Relaxed point defects in Pt3Y (Pm-3m)

Each is one defect in a periodic cell, named by the atoms that it adds and removes. Nearby atoms may have rearranged, and its site needn't be the most stable one. Unless it was free, the lattice is the bulk crystal's, which may come from another functional.

One Y vacancy (Pt36Y11), relaxed in r2SCAN:
47
Lattice="4.0965 8.1929 4.0965 4.0965 4.0965 -8.1929 -8.1929 4.0965 4.0965" pbc="T T T"
Pt 2.115 4.096 -6.212
Pt 4.098 6.07 -6.22
Pt 2.048 2.048 -4.096
Y 0.001 4.096 -4.098
Pt 2.056 6.145 -4.111
Y -0.002 8.19 -4.099
Y 4.125 8.193 -4.125
Pt 6.22 10.316 -4.098
Pt -0.01 6.147 -2.054
Pt -2.115 8.189 -2.115
Pt 2.057 8.193 -2.057
Pt 4.111 10.241 -2.056
Pt 0 1.981 -1.979
Pt -2.048 4.096 -2.048
Pt 2.044 4.088 -2.047
Pt 4.096 6.145 -2.048
Pt -0.009 10.232 -2.048
Pt 2.047 12.298 -2.044
Pt -1.979 1.981 0
Y -4.098 4.096 0.001
Y -0.001 4.098 -0.001
Pt -2.054 6.147 -0.01
Pt 2.048 6.154 0.009
Y -4.099 8.19 -0.002
Y 0 8.193 0
Y 4.099 8.196 0.002
Pt -2.048 10.232 -0.009
Pt 2.054 10.239 0.01
Y 0.001 12.288 0.001
Pt 1.979 14.404 0
Pt -4.096 2.048 2.048
Pt -2.047 4.088 2.044
Pt 2.048 4.096 2.048
Pt 0.009 6.154 2.048
Pt -2.044 12.298 2.047
Pt 0 14.404 1.979
Pt -6.212 4.096 2.115
Pt -4.111 6.145 2.056
Pt -2.057 8.193 2.057
Pt 2.115 8.197 2.115
Pt 0.01 10.239 2.054
Pt -6.22 6.07 4.098
Pt -2.048 6.145 4.096
Y -4.125 8.193 4.125
Y 0.002 8.196 4.099
Pt -2.056 10.241 4.111
Pt -4.098 10.316 6.22

One Pt vacancy (Pt35Y12), relaxed in r2SCAN:
47
Lattice="4.0965 8.1929 4.0965 4.0965 4.0965 -8.1929 -8.1929 4.0965 4.0965" pbc="T T T"
Y 4.094 4.183 -8.103
Y 4.099 8.107 -4.186
Pt 2.049 2.077 -4.116
Pt 2.002 6.137 -4.118
Pt -2.058 6.174 -4.071
Y 0 8.193 -4.096
Pt 6.145 10.241 -4.096
Pt 4.091 6.143 -2.073
Pt 2.057 8.162 -2.071
Pt 0.016 10.24 -2.052
Pt 4.078 10.185 -2.083
Pt 6.092 12.304 -2.05
Pt 0.005 2.05 -2.023
Pt -2.035 4.085 -2.009
Pt 2.048 4.096 -2.048
Pt 0.001 6.083 -1.994
Pt -4.1 6.17 -2.05
Pt -2.003 8.212 -2.041
Pt -1.995 12.275 -2.046
Pt 2.048 12.289 -2.048
Y -4.101 8.276 -0.087
Pt -2.048 6.145 0
Pt 2.047 6.116 0.02
Y 0.029 8.176 0.009
Y 4.096 8.193 0
Pt -2.008 10.24 -0.033
Pt 2.048 10.23 0.003
Y 0.024 12.303 0.013
Y 4.07 12.274 0.005
Y 0.005 4.013 0.087
Pt -2.093 4.077 2.041
Pt 0.003 6.12 2.05
Pt -4.098 6.206 1.994
Pt -2.062 8.204 2.009
Pt 0 10.241 2.048
Pt -2.067 12.282 2.016
Pt -6.154 4.127 2.071
Pt 2.067 8.201 2.081
Pt -2.038 6.115 4.071
Pt -6.099 6.153 4.118
Y -4.07 8.208 4.091
Y -0.024 8.18 4.084
Pt 2.008 10.242 4.129
Pt -2.048 10.252 4.094
Y -0.029 12.306 4.088
Pt -0.016 10.243 6.148
Pt -4.078 10.298 6.18
